Relaxed point defects in Ta5B6 (Cmmm)

Each is one defect in a periodic cell, named by the atoms that it adds and removes. Nearby atoms may have rearranged, and its site needn't be the most stable one. Unless it was free, the lattice is the bulk crystal's, which may come from another functional.

N in place of one Ta atom (B54NTa44), relaxed in r2SCAN:
99
Lattice="9.4261 0 0 0 0 -9.8632 -4.7131 11.3283 0" pbc="T T T"
B -1.584 5.067 -9.862
Ta -1.512 6.983 -8.292
Ta 1.517 6.983 -8.292
B 0.003 10.373 -8.281
B 1.579 0.906 -8.212
B 4.716 0.891 -8.218
B 7.852 0.906 -8.212
B 0.002 1.872 -8.216
B 3.154 1.871 -8.215
B 6.277 1.871 -8.215
Ta 0.002 4.375 -8.193
Ta 3.143 4.426 -8.211
Ta 6.288 4.426 -8.211
Ta 4.716 6.945 -8.218
B -1.555 9.49 -8.231
B 1.56 9.49 -8.231
B 4.716 9.493 -8.204
B -3.132 10.45 -8.216
B 3.137 10.45 -8.216
Ta 0.002 0.02 -6.565
Ta 3.145 0.02 -6.567
Ta 6.286 0.02 -6.567
Ta 1.578 2.609 -6.571
Ta 4.716 2.616 -6.572
Ta 7.853 2.609 -6.571
B -1.568 5.182 -6.59
B 1.573 5.182 -6.59
B 4.716 5.172 -6.569
B 0.002 6.23 -6.588
B 3.141 6.216 -6.582
B 6.29 6.216 -6.582
Ta -3.136 8.759 -6.577
Ta 3.141 8.759 -6.577
Ta 0.002 8.774 -6.548
B 1.578 0.918 -4.931
B 4.716 0.924 -4.931
B 7.853 0.918 -4.931
B 0.003 1.888 -4.931
B 3.147 1.89 -4.931
B 6.284 1.889 -4.931
Ta 0.003 4.431 -4.931
Ta 3.141 4.437 -4.931
Ta 6.29 4.437 -4.931
Ta -1.565 6.953 -4.931
Ta 1.57 6.953 -4.931
Ta 4.716 6.953 -4.931
B -1.576 9.488 -4.931
B 1.581 9.488 -4.931
B 4.716 9.47 -4.931
B -3.142 10.449 -4.931
B 3.147 10.449 -4.931
B 0.003 10.46 -4.931
Ta 0.002 0.02 -3.296
Ta 3.145 0.02 -3.294
Ta 6.286 0.02 -3.294
Ta 1.578 2.609 -3.291
Ta 4.716 2.616 -3.289
Ta 7.853 2.609 -3.291
B -1.568 5.182 -3.272
B 1.573 5.182 -3.272
B 4.716 5.172 -3.292
B 0.003 6.23 -3.273
B 3.141 6.216 -3.279
B 6.29 6.216 -3.279
Ta -3.136 8.759 -3.284
Ta 0.003 8.774 -3.313
Ta 3.141 8.759 -3.284
Ta 0.002 4.376 -1.668
Ta 3.144 4.426 -1.65
Ta 6.288 4.426 -1.65
B 4.716 9.493 -1.657
B 1.579 0.906 -1.649
B 4.716 0.891 -1.644
B 7.852 0.906 -1.649
B 0.003 1.872 -1.646
B 3.154 1.871 -1.647
B 6.277 1.871 -1.647
Ta 4.716 6.945 -1.643
Ta -1.512 6.983 -1.569
Ta 1.517 6.983 -1.569
B -1.555 9.49 -1.63
B 1.56 9.49 -1.63
B -3.132 10.45 -1.645
B 0.003 10.373 -1.581
B 3.137 10.45 -1.645
Ta 0.002 0.018 0.001
Ta 1.58 2.579 0.001
Ta 4.716 2.599 0.001
Ta 7.851 2.579 0.001
B 1.589 5.067 0.001
B 4.716 5.156 0.001
B 0.003 5.938 0.001
B 3.135 6.221 0.001
B 6.296 6.22 0.001
N 0.003 7.405 0.001
Ta -3.164 8.768 0.001
Ta 3.169 8.768 0.001
Ta -1.544 11.312 0.001
Ta 1.549 11.312 0.001

N in place of one B atom (B53NTa45), relaxed in r2SCAN:
99
Lattice="9.4261 0 0 0 0 -9.8632 -4.7131 11.3283 0" pbc="T T T"
Ta 4.713 2.58 -9.854
Ta 4.713 11.281 -9.861
Ta 1.516 2.555 -9.786
Ta 7.91 2.555 -9.786
B 1.623 0.795 -8.219
B 7.803 0.795 -8.219
B 4.713 0.877 -8.219
B 3.138 1.834 -8.219
B 6.288 1.834 -8.219
N 0 2.702 -8.219
Ta 3.146 4.403 -8.219
Ta 6.28 4.403 -8.219
Ta 0 4.624 -8.219
Ta 4.713 6.916 -8.219
Ta -1.587 6.96 -8.219
Ta 1.587 6.96 -8.219
B -1.564 9.437 -8.219
B 1.564 9.437 -8.219
B 4.713 9.429 -8.219
B -3.127 10.391 -8.219
B 0 10.42 -8.219
B 3.127 10.391 -8.219
Ta 1.516 2.555 -6.653
Ta 7.91 2.555 -6.653
Ta 4.713 2.58 -6.585
B 4.713 5.126 -6.572
B -1.575 5.153 -6.57
B 1.575 5.153 -6.57
B 3.141 6.183 -6.574
B 6.285 6.183 -6.574
Ta -3.142 8.726 -6.567
Ta 0 8.735 -6.564
Ta 3.142 8.726 -6.567
Ta -1.567 11.31 -6.573
Ta 1.567 11.31 -6.573
Ta 4.713 11.281 -6.577
B 0 6.262 -6.544
B 0 1.855 -4.961
B 1.571 0.892 -4.945
B 4.713 0.888 -4.932
B 7.855 0.892 -4.945
B 3.139 1.854 -4.939
B 6.287 1.854 -4.939
Ta 0 4.403 -4.928
Ta 3.137 4.384 -4.936
Ta 6.289 4.384 -4.936
Ta -1.576 6.923 -4.921
Ta 1.576 6.923 -4.921
Ta 4.713 6.912 -4.932
B -1.574 9.454 -4.926
B 1.574 9.454 -4.926
B 4.713 9.467 -4.935
B -3.139 10.426 -4.931
B 0 10.427 -4.927
B 3.139 10.426 -4.931
Ta 1.565 2.583 -3.288
Ta 4.713 2.58 -3.288
Ta 7.861 2.583 -3.288
B -1.574 5.129 -3.288
B 1.574 5.129 -3.288
B 4.713 5.115 -3.288
B 0 6.186 -3.288
B 3.148 6.167 -3.288
B 6.278 6.167 -3.288
Ta -3.144 8.731 -3.288
Ta 0 8.736 -3.288
Ta 3.144 8.731 -3.288
Ta -1.576 11.325 -3.288
Ta 1.576 11.325 -3.288
Ta 4.713 11.323 -3.288
Ta -1.576 6.923 -1.655
Ta 1.576 6.923 -1.655
B 1.571 0.892 -1.63
B 4.713 0.888 -1.643
B 7.855 0.892 -1.63
B 0 1.855 -1.615
B 3.139 1.854 -1.637
B 6.287 1.854 -1.637
Ta 0 4.403 -1.648
Ta 3.137 4.384 -1.639
Ta 6.289 4.384 -1.639
Ta 4.713 6.912 -1.644
B -1.574 9.454 -1.649
B 1.574 9.454 -1.649
B 4.713 9.467 -1.64
B -3.139 10.426 -1.645
B 0 10.427 -1.648
B 3.139 10.426 -1.645
B 4.713 5.126 -0.004
B -1.575 5.153 -0.005
B 1.575 5.153 -0.005
B 3.141 6.183 -0.001
B 6.285 6.183 -0.001
B 0 6.262 -0.032
Ta -3.142 8.726 -0.008
Ta 0 8.735 -0.011
Ta 3.142 8.726 -0.008
Ta -1.567 11.31 -0.002
Ta 1.567 11.31 -0.002
